Relaxed structures from a DFT study of Nb on Mo's site beside N on S's site in free-standing monolayer 2H-MoS2

They can include metastable forms and reference structures, such as a clean host or a free molecule. Learned potentials proposed many of the starting structures, and made any amorphous part.

A slab (Mo35NNbS71, charge +1, net moment 3 μB), relaxed in HSE06:
108
Lattice="18.902 0 0 -9.451 16.3696 0 0 0 19" pbc="T T F"
S 0 1.876 7.827
S 3.15 1.819 8.045
S 15.752 1.819 8.047
S -1.589 4.588 7.999
S 1.589 4.59 7.997
S 0 7.306 8.034
S -7.835 15.435 8.043
S 7.834 15.435 8.042
S 6.304 1.823 8.068
S 9.451 1.822 8.074
S 12.598 1.823 8.069
S 7.879 4.545 8.074
S 11.023 4.545 8.075
S 4.734 4.551 8.052
S 14.168 4.551 8.053
S -3.158 7.288 8.052
S 3.158 7.288 8.052
S 6.304 7.273 8.067
S 9.451 7.27 8.076
S 12.598 7.273 8.068
S -4.725 10.001 8.067
S -1.576 10.015 8.056
S 1.576 10.015 8.056
S 4.725 10.001 8.067
S 7.877 9.994 8.072
S 11.025 9.994 8.072
S -6.281 12.712 8.057
S -3.144 12.732 8.067
S 0 12.738 8.065
S 3.144 12.732 8.067
S 6.281 12.712 8.057
S 9.451 12.729 8.077
S -4.695 15.452 8.051
S -1.568 15.464 8.069
S 1.568 15.464 8.069
S 4.696 15.452 8.052
Mo -1.502 2.766 9.518
Mo 1.503 2.767 9.516
Mo 6.305 0.002 9.615
Mo 9.451 0.005 9.622
Mo 12.597 0.001 9.616
Nb -0.002 0.11 9.581
Mo 4.709 2.732 9.6
Mo 7.875 2.728 9.622
Mo 11.027 2.728 9.623
Mo 14.193 2.731 9.601
Mo -3.15 5.459 9.587
Mo 0.001 5.466 9.557
Mo 3.15 5.459 9.586
Mo 6.296 5.456 9.615
Mo 9.451 5.454 9.625
Mo 12.606 5.455 9.616
Mo -4.725 8.182 9.613
Mo -1.575 8.192 9.597
Mo 1.575 8.192 9.596
Mo 4.725 8.182 9.612
Mo 7.873 8.179 9.622
Mo 11.03 8.179 9.622
Mo -3.147 10.912 9.613
Mo 0 10.916 9.61
Mo 3.147 10.912 9.613
Mo 6.3 10.906 9.618
Mo 9.451 10.908 9.62
Mo 12.602 10.906 9.618
Mo -7.835 13.612 9.61
Mo -4.722 13.641 9.613
Mo -1.571 13.644 9.617
Mo 1.572 13.644 9.617
Mo 4.722 13.641 9.613
Mo 7.836 13.612 9.61
Mo -6.263 16.353 9.596
Mo 6.265 16.354 9.596
N 0.002 1.854 10.501
S 3.078 1.825 11.103
S 15.823 1.824 11.104
S -1.544 4.533 11.113
S 1.545 4.533 11.113
S -3.139 7.269 11.148
S 0 7.268 11.132
S 3.14 7.269 11.147
S 6.283 1.825 11.161
S 9.451 1.821 11.173
S 12.619 1.825 11.161
S 4.706 4.547 11.152
S 7.87 4.546 11.17
S 11.032 4.546 11.17
S 14.196 4.547 11.153
S 6.294 7.27 11.168
S 9.451 7.272 11.172
S 12.609 7.27 11.168
S -4.719 9.998 11.164
S -1.571 10 11.157
S 1.572 10 11.157
S 4.719 9.997 11.163
S 7.875 9.997 11.17
S 11.027 9.997 11.17
S -6.282 12.721 11.172
S -3.146 12.73 11.163
S 0 12.73 11.165
S 3.146 12.73 11.163
S 6.283 12.72 11.172
S 9.451 12.739 11.151
S -7.854 15.466 11.153
S -4.713 15.46 11.165
S -1.573 15.462 11.168
S 1.573 15.462 11.168
S 4.713 15.459 11.164
S 7.855 15.466 11.154

A slab (Mo35NNbS71, charge +1, net moment 1 μB), relaxed in HSE06:
108
Lattice="18.902 0 0 -9.451 16.3696 0 0 0 19" pbc="T T F"
S 0.001 1.88 7.822
S -1.589 4.591 8.011
S 1.59 4.593 8.01
S 0 7.308 8.037
S -7.813 15.434 8.048
S 7.813 15.434 8.047
S 3.15 1.816 8.052
S 6.306 1.824 8.075
S 9.451 1.824 8.08
S 12.596 1.824 8.075
S 15.752 1.817 8.051
S 4.734 4.549 8.061
S 7.878 4.549 8.079
S 11.024 4.549 8.079
S 14.168 4.549 8.061
S -3.157 7.292 8.057
S 3.158 7.293 8.056
S 6.307 7.276 8.074
S 9.451 7.273 8.079
S 12.595 7.276 8.074
S -4.723 10 8.069
S -1.577 10.016 8.061
S 1.576 10.016 8.061
S 4.724 10 8.069
S 7.876 10 8.077
S 11.026 10 8.077
S -6.285 12.714 8.075
S -3.138 12.729 8.069
S 0 12.735 8.068
S 3.138 12.728 8.069
S 6.285 12.714 8.075
S 9.451 12.731 8.071
S -4.683 15.445 8.059
S 4.683 15.446 8.059
S -1.565 15.463 8.074
S 1.565 15.463 8.074
Mo -1.504 2.757 9.523
Mo 1.503 2.759 9.523
Mo 6.311 0.004 9.621
Mo 9.451 0.004 9.627
Mo 12.591 0.004 9.62
Nb -0.001 0.07 9.577
Mo 4.705 2.726 9.607
Mo 7.875 2.731 9.628
Mo 11.027 2.731 9.628
Mo 14.197 2.726 9.606
Mo -3.15 5.465 9.592
Mo 0 5.473 9.564
Mo 3.15 5.465 9.591
Mo 6.297 5.458 9.621
Mo 9.451 5.457 9.63
Mo 12.605 5.458 9.621
Mo -4.724 8.184 9.618
Mo -1.574 8.193 9.602
Mo 1.574 8.194 9.602
Mo 4.724 8.184 9.617
Mo 7.878 8.184 9.627
Mo 11.025 8.184 9.627
Mo -6.292 10.903 9.623
Mo -3.148 10.912 9.618
Mo 0 10.915 9.614
Mo 3.148 10.912 9.618
Mo 6.292 10.903 9.622
Mo 9.451 10.916 9.624
Mo -7.861 13.633 9.612
Mo -4.709 13.636 9.618
Mo -1.569 13.641 9.622
Mo 1.569 13.641 9.621
Mo 4.709 13.636 9.617
Mo 7.861 13.633 9.612
Mo -6.253 16.35 9.602
Mo 6.254 16.351 9.601
N 0.001 1.837 10.444
S 3.078 1.819 11.113
S 15.824 1.819 11.113
S -1.549 4.54 11.11
S 1.549 4.541 11.11
S 0 7.271 11.14
S -7.829 15.465 11.143
S 7.829 15.464 11.143
S 6.285 1.825 11.166
S 9.451 1.822 11.178
S 12.617 1.825 11.166
S 4.706 4.547 11.155
S 11.032 4.55 11.176
S 14.196 4.547 11.155
S 7.87 4.55 11.176
S -3.139 7.274 11.154
S 3.139 7.274 11.153
S 6.297 7.275 11.171
S 9.451 7.275 11.178
S 12.606 7.274 11.172
S -4.718 9.997 11.171
S -1.572 10.001 11.162
S 1.572 10.001 11.162
S 4.718 9.997 11.171
S 7.874 10.004 11.173
S 11.028 10.004 11.173
S -6.288 12.723 11.163
S -3.14 12.727 11.17
S 0 12.728 11.171
S 3.14 12.727 11.17
S 6.288 12.723 11.162
S 9.451 12.742 11.164
S -4.699 15.453 11.168
S -1.571 15.461 11.173
S 1.571 15.461 11.173
S 4.7 15.453 11.167

A slab (Mo35NNbS71), relaxed in HSE06:
108
Lattice="18.902 0 0 -9.451 16.3696 0 0 0 19" pbc="T T F"
S 0 1.877 7.818
S -1.584 4.584 8.027
S 1.584 4.585 8.027
S 0 7.309 8.046
S -7.817 15.43 8.049
S 7.817 15.43 8.048
S 3.158 1.811 8.051
S 6.306 1.82 8.079
S 9.451 1.823 8.085
S 12.596 1.821 8.079
S 15.744 1.811 8.051
S 4.73 4.55 8.067
S 7.878 4.548 8.084
S 11.024 4.548 8.084
S 14.172 4.55 8.067
S -3.155 7.29 8.065
S 3.155 7.291 8.065
S 6.304 7.275 8.082
S 9.451 7.274 8.086
S 12.598 7.275 8.082
S -4.722 10 8.078
S -1.575 10.014 8.071
S 1.575 10.014 8.071
S 4.722 10 8.078
S 7.877 10.001 8.084
S 11.026 10.001 8.084
S -6.281 12.713 8.079
S -3.138 12.726 8.076
S 0 12.734 8.076
S 3.138 12.726 8.075
S 6.281 12.713 8.078
S 9.451 12.735 8.079
S -4.686 15.446 8.065
S 4.686 15.446 8.064
S -1.563 15.459 8.078
S 1.563 15.46 8.078
Mo -1.5 2.728 9.525
Mo 1.499 2.729 9.526
Mo 9.451 0.002 9.631
Nb 0 0.074 9.57
Mo 4.708 2.726 9.608
Mo 7.874 2.731 9.631
Mo 11.029 2.731 9.631
Mo 14.194 2.726 9.608
Mo -3.148 5.465 9.599
Mo 0 5.48 9.574
Mo 3.148 5.465 9.599
Mo 6.296 5.454 9.626
Mo 9.451 5.457 9.634
Mo 12.606 5.454 9.626
Mo -4.722 8.184 9.625
Mo -1.573 8.192 9.611
Mo 1.573 8.192 9.611
Mo 4.722 8.184 9.625
Mo 7.876 8.184 9.633
Mo 11.026 8.184 9.633
Mo -6.293 10.904 9.629
Mo -3.146 10.911 9.625
Mo 0 10.915 9.623
Mo 3.146 10.911 9.625
Mo 6.293 10.904 9.629
Mo 9.451 10.918 9.629
Mo -7.855 13.632 9.615
Mo -4.709 13.635 9.622
Mo -1.57 13.64 9.627
Mo 1.57 13.64 9.627
Mo 4.709 13.635 9.622
Mo 7.855 13.632 9.614
Mo -6.262 16.36 9.601
Mo -3.137 16.367 9.623
Mo 3.137 16.367 9.623
Mo 6.262 16.361 9.6
N 0.001 1.851 10.456
S 3.086 1.815 11.118
S 15.817 1.815 11.117
S -1.547 4.528 11.11
S 1.547 4.53 11.11
S -7.836 15.468 11.139
S 7.835 15.467 11.139
S 6.284 1.821 11.167
S 9.451 1.822 11.179
S 12.619 1.821 11.167
S 4.704 4.544 11.159
S 7.87 4.548 11.179
S 11.032 4.548 11.179
S 14.198 4.544 11.159
S -3.139 7.271 11.161
S 0 7.273 11.151
S 3.139 7.271 11.161
S 6.295 7.272 11.176
S 9.451 7.276 11.182
S 12.607 7.272 11.176
S -4.718 9.998 11.177
S -1.572 10 11.17
S 1.572 10 11.169
S 4.718 9.998 11.176
S 7.875 10.006 11.178
S 11.027 10.006 11.178
S -6.286 12.725 11.168
S -3.142 12.728 11.175
S 0 12.729 11.176
S 3.142 12.728 11.175
S 6.285 12.725 11.168
S 9.451 12.749 11.165
S -4.704 15.457 11.166
S -1.57 15.459 11.178
S 1.571 15.459 11.177
S 4.705 15.457 11.166

A slab (Mo35NNbS71, net moment 2 μB), relaxed in HSE06:
108
Lattice="18.902 0 0 -9.451 16.3696 0 0 0 19" pbc="T T F"
S 0 1.872 7.827
S 3.146 1.821 8.042
S 15.755 1.822 8.042
S -1.588 4.584 8.002
S 1.587 4.586 8
S 0 7.302 8.036
S -7.827 15.435 8.021
S -4.695 15.448 8.05
S 7.826 15.435 8.019
S 6.303 1.822 8.067
S 9.451 1.822 8.076
S 12.599 1.822 8.068
S 4.733 4.549 8.056
S 7.878 4.547 8.076
S 11.024 4.547 8.076
S 14.169 4.549 8.056
S -3.157 7.287 8.054
S 3.157 7.287 8.054
S 6.304 7.275 8.071
S 9.451 7.272 8.077
S 12.598 7.275 8.072
S -4.724 10.001 8.067
S -1.576 10.013 8.06
S 1.576 10.013 8.06
S 4.724 10.001 8.067
S 7.875 9.998 8.073
S 11.027 9.998 8.073
S -6.293 12.718 8.066
S -3.143 12.729 8.066
S 0 12.735 8.066
S 3.143 12.729 8.066
S 6.293 12.718 8.067
S 9.451 12.722 8.06
S 4.697 15.449 8.051
S -1.569 15.462 8.071
S 1.569 15.462 8.071
Mo -1.507 2.756 9.517
Mo 1.504 2.758 9.516
Mo 6.303 0.002 9.613
Mo 9.451 0.002 9.621
Mo 12.599 0.002 9.614
Nb -0.002 0.075 9.553
Mo 4.709 2.729 9.599
Mo 7.872 2.728 9.622
Mo 11.029 2.728 9.623
Mo 14.194 2.729 9.599
Mo -3.146 5.459 9.589
Mo 0.001 5.464 9.56
Mo 3.146 5.458 9.588
Mo 6.296 5.456 9.617
Mo 9.451 5.455 9.626
Mo 12.606 5.456 9.617
Mo -4.723 8.183 9.614
Mo -1.575 8.19 9.599
Mo 1.575 8.19 9.599
Mo 4.723 8.183 9.614
Mo 7.876 8.182 9.623
Mo 11.026 8.182 9.623
Mo -6.294 10.907 9.618
Mo -3.149 10.912 9.614
Mo 0 10.915 9.611
Mo 3.149 10.912 9.614
Mo 6.295 10.907 9.618
Mo 9.451 10.912 9.618
Mo -4.718 13.64 9.611
Mo -1.572 13.641 9.617
Mo 1.572 13.641 9.617
Mo 4.717 13.639 9.611
Mo 7.877 13.632 9.602
Mo 11.025 13.63 9.602
Mo -6.271 16.349 9.589
Mo 6.274 16.351 9.588
N 0.003 1.833 10.485
S 3.072 1.822 11.102
S 15.829 1.822 11.103
S -1.544 4.528 11.113
S 1.544 4.528 11.114
S -3.139 7.268 11.15
S 0 7.264 11.134
S 3.139 7.267 11.15
S -7.852 15.475 11.146
S 7.852 15.475 11.147
S 6.28 1.823 11.16
S 9.451 1.82 11.171
S 12.622 1.822 11.16
S 4.705 4.543 11.15
S 7.869 4.546 11.17
S 11.033 4.546 11.17
S 14.197 4.543 11.15
S 6.295 7.273 11.167
S 9.451 7.274 11.173
S 12.608 7.273 11.167
S -4.72 10 11.165
S -1.573 9.999 11.157
S 1.573 9.999 11.157
S 4.72 10 11.165
S 7.874 10.004 11.167
S 11.028 10.004 11.167
S -6.3 12.732 11.157
S -3.148 12.73 11.163
S 0 12.729 11.165
S 3.148 12.73 11.164
S 6.3 12.732 11.156
S 9.451 12.738 11.157
S -4.718 15.458 11.158
S -1.576 15.461 11.165
S 1.576 15.461 11.165
S 4.719 15.459 11.157

A slab (Mo35NNbS71, charge +2), relaxed in HSE06:
108
Lattice="18.902 0 0 -9.451 16.3696 0 0 0 19" pbc="T T F"
S 0.001 1.878 7.82
S 3.144 1.817 8.049
S 15.757 1.818 8.047
S -1.592 4.591 8.007
S 1.593 4.593 8.006
S 0 7.303 8.034
S -7.81 15.436 8.048
S 7.81 15.435 8.046
S 6.308 1.825 8.074
S 9.451 1.82 8.076
S 12.594 1.825 8.074
S 4.736 4.545 8.059
S 7.876 4.549 8.077
S 11.026 4.549 8.077
S 14.167 4.545 8.059
S -3.155 7.293 8.054
S 3.156 7.293 8.054
S 6.31 7.277 8.071
S 9.451 7.269 8.077
S 12.592 7.277 8.071
S -4.723 9.996 8.067
S -1.579 10.016 8.058
S 1.579 10.016 8.058
S 4.724 9.996 8.067
S 7.873 10 8.075
S 11.029 10.001 8.075
S -6.287 12.714 8.073
S -3.135 12.729 8.067
S 0 12.731 8.064
S 3.135 12.729 8.066
S 6.287 12.714 8.073
S 9.452 12.728 8.07
S -4.683 15.442 8.057
S 4.684 15.442 8.057
S -1.568 15.463 8.072
S 1.568 15.463 8.072
Mo -1.502 2.758 9.52
Mo 1.501 2.76 9.521
Mo 6.308 0.005 9.62
Mo 9.451 0.001 9.626
Mo 12.594 0.005 9.62
Nb -0.001 0.066 9.577
Mo 4.7 2.72 9.605
Mo 7.879 2.73 9.627
Mo 11.023 2.73 9.627
Mo 14.202 2.72 9.605
Mo -3.152 5.463 9.589
Mo 0 5.468 9.561
Mo 3.153 5.463 9.589
Mo 6.296 5.461 9.62
Mo 9.451 5.453 9.629
Mo 12.606 5.46 9.62
Mo -4.724 8.18 9.617
Mo -1.571 8.194 9.6
Mo 1.572 8.194 9.6
Mo 4.724 8.18 9.616
Mo 7.88 8.184 9.626
Mo 11.022 8.184 9.626
Mo -6.289 10.902 9.622
Mo -3.15 10.912 9.617
Mo 0 10.911 9.613
Mo 3.15 10.912 9.617
Mo 6.29 10.902 9.622
Mo 9.451 10.912 9.623
Mo -7.863 13.636 9.612
Mo -4.71 13.632 9.617
Mo -1.565 13.64 9.62
Mo 1.565 13.64 9.62
Mo 4.709 13.632 9.617
Mo 7.863 13.636 9.611
Mo -6.249 16.351 9.602
Mo 6.251 16.353 9.602
N 0.002 1.832 10.443
S 3.072 1.819 11.115
S 15.829 1.82 11.115
S -1.551 4.54 11.11
S 1.552 4.542 11.11
S 0 7.265 11.139
S -7.826 15.467 11.144
S 7.826 15.465 11.144
S 6.287 1.826 11.166
S 9.451 1.818 11.18
S 12.615 1.825 11.166
S 4.706 4.543 11.154
S 7.867 4.55 11.176
S 14.196 4.543 11.154
S 11.035 4.55 11.176
S -3.136 7.273 11.153
S 3.137 7.274 11.152
S 6.299 7.275 11.173
S 9.451 7.271 11.179
S 12.603 7.275 11.173
S -4.717 9.993 11.172
S -1.574 10.001 11.162
S 1.574 10.001 11.162
S 4.718 9.993 11.171
S 7.871 10.005 11.174
S 11.031 10.005 11.174
S -6.29 12.723 11.163
S -3.137 12.727 11.171
S 0 12.723 11.172
S 3.137 12.727 11.171
S 6.29 12.723 11.163
S 9.451 12.738 11.164
S -4.698 15.449 11.17
S 4.7 15.45 11.169
S -1.573 15.46 11.173
S 1.574 15.461 11.173

A slab (Mo35NNbS71, charge -1, net moment 1 μB), relaxed in r2SCAN+rVV10:
108
Lattice="19.0338 0 0 -9.5169 16.4837 0 0 0 19" pbc="T T F"
S 0 1.879 7.809
S 3.174 1.831 8.032
S 15.859 1.831 8.033
S -1.594 4.606 8.017
S 1.594 4.606 8.017
S 0 7.351 8.043
S -7.889 15.539 8.02
S 7.889 15.539 8.021
S 6.347 1.832 8.068
S 9.517 1.833 8.078
S 12.688 1.832 8.069
S 4.761 4.582 8.059
S 7.932 4.579 8.078
S 11.102 4.578 8.078
S 14.272 4.582 8.06
S -3.174 7.336 8.061
S 3.174 7.337 8.06
S 6.345 7.327 8.076
S 9.517 7.325 8.082
S 12.689 7.327 8.077
S -4.755 10.071 8.074
S -1.586 10.081 8.067
S 1.586 10.081 8.067
S 4.755 10.072 8.074
S 7.93 10.072 8.079
S 11.104 10.072 8.079
S -6.332 12.807 8.068
S -3.164 12.817 8.07
S 0 12.822 8.072
S 3.165 12.817 8.071
S 6.332 12.808 8.068
S 9.517 12.819 8.069
S -4.734 15.558 8.053
S -1.579 15.566 8.071
S 1.579 15.567 8.072
S 4.734 15.559 8.055
Mo -1.509 2.737 9.523
Mo 1.509 2.737 9.522
Mo 9.517 0 9.631
Nb 0 0.083 9.55
Mo 4.741 2.747 9.605
Mo 7.926 2.746 9.631
Mo 11.108 2.746 9.631
Mo 14.293 2.747 9.606
Mo -3.166 5.497 9.602
Mo 0 5.507 9.576
Mo 3.166 5.497 9.601
Mo 6.339 5.492 9.627
Mo 9.517 5.493 9.636
Mo 12.695 5.492 9.628
Mo -4.753 8.241 9.628
Mo -1.583 8.245 9.615
Mo 1.583 8.245 9.615
Mo 4.753 8.241 9.628
Mo 7.929 8.241 9.635
Mo 11.105 8.241 9.635
Mo -6.337 10.986 9.63
Mo -3.169 10.989 9.628
Mo 0 10.991 9.626
Mo 3.169 10.989 9.628
Mo 6.337 10.986 9.631
Mo 9.517 10.992 9.63
Mo -7.919 13.73 9.611
Mo -4.75 13.735 9.621
Mo -1.583 13.736 9.629
Mo 1.583 13.736 9.629
Mo 4.75 13.735 9.622
Mo 7.919 13.73 9.612
Mo -6.327 16.48 9.591
Mo -3.168 16.481 9.621
Mo 3.168 16.481 9.622
Mo 6.327 16.48 9.592
N 0 1.871 10.508
S 3.097 1.834 11.123
S 15.937 1.835 11.125
S -1.555 4.543 11.125
S 1.555 4.543 11.124
S 6.321 1.832 11.174
S 9.517 1.832 11.186
S 12.712 1.832 11.175
S 4.735 4.571 11.166
S 7.923 4.576 11.187
S 11.11 4.576 11.187
S 14.298 4.571 11.168
S -3.159 7.316 11.173
S 0 7.314 11.16
S 3.159 7.315 11.172
S 6.337 7.322 11.185
S 9.517 7.326 11.191
S 12.697 7.322 11.186
S -4.752 10.07 11.186
S -1.583 10.069 11.18
S 1.583 10.069 11.18
S 4.752 10.07 11.186
S 7.929 10.078 11.187
S 11.105 10.078 11.187
S -6.339 12.824 11.177
S -3.17 12.821 11.183
S 0 12.819 11.185
S 3.17 12.821 11.184
S 6.339 12.824 11.178
S 9.517 12.838 11.171
S -7.918 15.59 11.153
S -4.759 15.574 11.169
S -1.588 15.569 11.184
S 1.587 15.568 11.184
S 4.759 15.573 11.17
S 7.919 15.59 11.154

A slab (Mo35NNbS71, charge -1, net moment 1 μB), relaxed in HSE06:
108
Lattice="18.902 0 0 -9.451 16.3696 0 0 0 19" pbc="T T F"
S 0 1.868 7.824
S 3.153 1.817 8.035
S 15.748 1.818 8.036
S -1.583 4.574 8.02
S 1.583 4.575 8.019
S 0 7.301 8.044
S -7.833 15.43 8.021
S 7.832 15.43 8.021
S 6.303 1.819 8.069
S 9.452 1.821 8.08
S 12.6 1.82 8.071
S 4.729 4.55 8.06
S 7.877 4.547 8.08
S 11.025 4.547 8.081
S 14.173 4.55 8.062
S -3.153 7.285 8.063
S 3.153 7.286 8.061
S 6.302 7.276 8.078
S 9.451 7.275 8.084
S 12.6 7.276 8.079
S -4.723 10.001 8.076
S -1.575 10.012 8.069
S 1.575 10.012 8.068
S 4.723 10.002 8.075
S 7.875 10.002 8.081
S 11.027 10.002 8.081
S -6.289 12.718 8.069
S -3.143 12.728 8.072
S 0 12.734 8.073
S 3.143 12.729 8.072
S 6.289 12.719 8.07
S 9.451 12.729 8.071
S -4.7 15.45 8.054
S -1.568 15.459 8.073
S 1.568 15.459 8.073
S 4.701 15.45 8.056
Nb 0 0.075 9.545
Mo -1.504 2.721 9.519
Mo 1.503 2.721 9.519
Mo 9.451 0 9.624
Mo 4.709 2.728 9.599
Mo 7.872 2.728 9.624
Mo 11.03 2.728 9.625
Mo 14.193 2.729 9.601
Mo -3.145 5.458 9.596
Mo 0 5.469 9.571
Mo 3.145 5.459 9.594
Mo 6.295 5.454 9.62
Mo 9.451 5.456 9.629
Mo 12.606 5.455 9.622
Mo -4.72 8.183 9.622
Mo -1.573 8.189 9.608
Mo 1.573 8.189 9.608
Mo 4.721 8.184 9.621
Mo 7.874 8.184 9.629
Mo 11.028 8.184 9.629
Mo -6.293 10.909 9.624
Mo -3.147 10.912 9.622
Mo 0 10.915 9.619
Mo 3.147 10.912 9.621
Mo 6.294 10.909 9.624
Mo 9.451 10.915 9.624
Mo -7.866 13.633 9.606
Mo -4.717 13.639 9.615
Mo -1.572 13.641 9.622
Mo 1.572 13.641 9.622
Mo 4.717 13.639 9.615
Mo 7.866 13.633 9.606
Mo -6.281 16.366 9.585
Mo -3.145 16.367 9.614
Mo 3.146 16.368 9.616
Mo 6.281 16.367 9.587
N 0 1.858 10.496
S 3.078 1.82 11.109
S 15.824 1.821 11.112
S -1.544 4.514 11.113
S 1.545 4.515 11.111
S 0 7.264 11.146
S -7.86 15.481 11.141
S 7.861 15.48 11.142
S 6.278 1.82 11.159
S 9.451 1.82 11.171
S 12.624 1.82 11.161
S 4.703 4.54 11.152
S 7.868 4.545 11.172
S 11.033 4.545 11.173
S 14.198 4.54 11.154
S -3.137 7.265 11.158
S 3.138 7.265 11.157
S 6.293 7.271 11.171
S 9.451 7.275 11.176
S 12.609 7.272 11.172
S -4.719 10 11.171
S -1.572 9.999 11.165
S 1.572 9.999 11.165
S 4.719 10 11.171
S 7.874 10.007 11.173
S 11.028 10.008 11.173
S -6.296 12.736 11.163
S -3.149 12.732 11.168
S 0 12.731 11.17
S 3.148 12.732 11.169
S 6.297 12.735 11.163
S 9.451 12.748 11.156
S -4.726 15.465 11.154
S -1.577 15.461 11.169
S 1.576 15.461 11.169
S 4.726 15.465 11.156

A slab (Mo35NNbS71, charge -2), relaxed in r2SCAN+rVV10:
108
Lattice="19.0338 0 0 -9.5169 16.4837 0 0 0 19" pbc="T T F"
S 0.001 1.873 7.806
S 3.166 1.841 8.036
S 15.869 1.84 8.031
S -1.592 4.593 8.027
S 1.593 4.592 8.03
S -7.901 15.54 8.013
S 7.903 15.54 8.011
S 6.342 1.831 8.072
S 9.516 1.831 8.081
S 12.691 1.831 8.068
S 4.762 4.583 8.066
S 7.931 4.577 8.084
S 11.102 4.577 8.082
S 14.273 4.583 8.062
S -3.171 7.333 8.066
S 0 7.34 8.054
S 3.171 7.332 8.068
S 6.343 7.327 8.083
S 9.517 7.325 8.088
S 12.691 7.328 8.082
S -4.753 10.073 8.08
S -1.585 10.078 8.075
S 1.585 10.077 8.075
S 4.753 10.071 8.079
S 7.928 10.071 8.083
S 11.107 10.072 8.083
S -6.335 12.812 8.069
S -3.167 12.819 8.076
S 0 12.821 8.077
S 3.167 12.818 8.074
S 6.336 12.811 8.066
S 9.518 12.813 8.069
S -4.746 15.563 8.058
S -1.583 15.566 8.076
S 1.582 15.566 8.074
S 4.746 15.563 8.054
Nb 0 0.101 9.541
Mo -1.494 2.72 9.531
Mo 1.493 2.72 9.535
Mo 3.174 0.001 9.592
Mo 15.86 0.001 9.588
Mo 7.925 2.743 9.635
Mo 11.11 2.743 9.633
Mo 4.744 2.752 9.612
Mo 14.291 2.751 9.607
Mo -3.169 5.494 9.608
Mo 0 5.496 9.589
Mo 3.169 5.494 9.611
Mo 6.34 5.493 9.634
Mo 9.517 5.491 9.64
Mo 12.695 5.493 9.63
Mo -4.75 8.24 9.633
Mo -1.582 8.242 9.623
Mo 1.583 8.242 9.624
Mo 4.75 8.24 9.634
Mo 7.928 8.242 9.64
Mo 11.106 8.242 9.639
Mo -6.336 10.99 9.634
Mo -3.168 10.989 9.634
Mo 0 10.99 9.632
Mo 3.168 10.989 9.633
Mo 6.337 10.99 9.633
Mo 9.517 10.99 9.632
Mo -7.926 13.727 9.613
Mo -4.755 13.738 9.625
Mo -1.584 13.736 9.633
Mo 1.585 13.736 9.631
Mo 4.755 13.738 9.622
Mo 7.926 13.727 9.61
Mo -3.174 16.481 9.626
Mo 0 16.481 9.633
Mo 3.174 16.481 9.621
N -0.001 1.877 10.562
S 3.09 1.841 11.133
S 15.943 1.841 11.129
S -1.557 4.528 11.138
S 1.557 4.529 11.14
S 6.318 1.831 11.18
S 9.518 1.829 11.188
S 12.717 1.83 11.176
S 4.738 4.57 11.174
S 7.924 4.574 11.191
S 11.111 4.573 11.189
S 14.296 4.569 11.17
S -3.159 7.311 11.18
S 0 7.306 11.169
S 3.159 7.312 11.182
S 6.336 7.323 11.191
S 9.518 7.325 11.194
S 12.698 7.322 11.189
S -4.752 10.072 11.19
S -1.583 10.068 11.186
S 1.583 10.068 11.186
S 4.752 10.073 11.189
S 7.928 10.08 11.189
S 11.106 10.079 11.19
S -6.346 12.831 11.182
S -3.174 12.824 11.187
S 0.001 12.821 11.189
S 3.175 12.825 11.184
S 6.345 12.831 11.18
S 9.516 12.836 11.171
S -7.939 15.597 11.164
S -4.775 15.579 11.171
S -1.591 15.569 11.186
S 1.592 15.569 11.184
S 4.775 15.58 11.166
S 7.938 15.597 11.161

A slab (Mo35NNbS71, charge -2), relaxed in HSE06:
108
Lattice="18.902 0 0 -9.451 16.3696 0 0 0 19" pbc="T T F"
S 0 1.862 7.816
S 3.144 1.827 8.038
S 15.758 1.827 8.039
S -1.581 4.562 8.031
S 1.581 4.562 8.031
S -7.846 15.432 8.018
S 7.846 15.432 8.019
S 6.299 1.818 8.075
S 9.451 1.818 8.088
S 12.603 1.818 8.076
S 7.877 4.546 8.088
S 11.025 4.546 8.088
S 4.73 4.553 8.068
S 14.172 4.552 8.069
S -3.15 7.282 8.072
S 0 7.292 8.058
S 3.15 7.282 8.072
S 6.3 7.278 8.088
S 9.451 7.275 8.093
S 12.602 7.278 8.088
S -4.721 10.003 8.086
S -1.574 10.01 8.081
S 1.574 10.01 8.081
S 4.721 10.003 8.086
S 7.873 10.001 8.089
S 11.029 10.001 8.089
S -6.292 12.722 8.075
S -3.145 12.73 8.082
S 0 12.733 8.085
S 3.145 12.73 8.082
S 6.292 12.722 8.075
S 9.451 12.723 8.076
S -4.713 15.455 8.062
S -1.571 15.458 8.083
S 1.571 15.458 8.083
S 4.713 15.455 8.063
Nb 0 0.101 9.541
Mo -1.486 2.704 9.529
Mo 1.486 2.704 9.529
Mo 3.154 0.002 9.588
Mo 6.299 -0.001 9.622
Mo 9.451 -0.001 9.632
Mo 12.603 -0.002 9.622
Mo 15.748 0.001 9.588
Mo 4.712 2.735 9.605
Mo 7.87 2.725 9.632
Mo 11.032 2.725 9.632
Mo 14.191 2.734 9.606
Mo -3.148 5.455 9.605
Mo 0 5.46 9.584
Mo 3.149 5.456 9.605
Mo 6.297 5.456 9.629
Mo 9.451 5.454 9.637
Mo 12.605 5.456 9.629
Mo -4.718 8.183 9.631
Mo -1.572 8.185 9.62
Mo 1.572 8.185 9.62
Mo 4.718 8.184 9.631
Mo 7.873 8.184 9.638
Mo 11.029 8.184 9.638
Mo -6.293 10.913 9.632
Mo -3.146 10.913 9.632
Mo 0 10.914 9.631
Mo 3.146 10.913 9.632
Mo 6.293 10.913 9.632
Mo 9.451 10.912 9.631
Mo -4.722 13.643 9.623
Mo -1.574 13.641 9.632
Mo 1.574 13.641 9.632
Mo 4.722 13.643 9.623
Mo 7.872 13.63 9.61
Mo 11.03 13.63 9.61
N -0.001 1.866 10.553
S 3.069 1.83 11.119
S 15.833 1.83 11.119
S -1.546 4.498 11.126
S 1.546 4.498 11.126
S 6.273 1.82 11.167
S 9.451 1.818 11.178
S 12.628 1.82 11.168
S 4.706 4.539 11.16
S 7.869 4.543 11.18
S 11.033 4.543 11.18
S 14.197 4.539 11.16
S -3.137 7.26 11.169
S 0 7.255 11.157
S 3.137 7.26 11.169
S 6.292 7.272 11.18
S 9.451 7.275 11.184
S 12.61 7.272 11.18
S -4.719 10.002 11.18
S -1.572 9.998 11.176
S 1.572 9.998 11.176
S 4.719 10.002 11.18
S 7.873 10.009 11.181
S 11.029 10.009 11.181
S -6.303 12.742 11.172
S -3.153 12.736 11.177
S 0 12.732 11.18
S 3.153 12.736 11.177
S 6.302 12.742 11.172
S 9.451 12.746 11.161
S -7.881 15.488 11.154
S -4.742 15.473 11.159
S -1.581 15.463 11.177
S 1.581 15.462 11.177
S 4.742 15.473 11.159
S 7.882 15.487 11.154
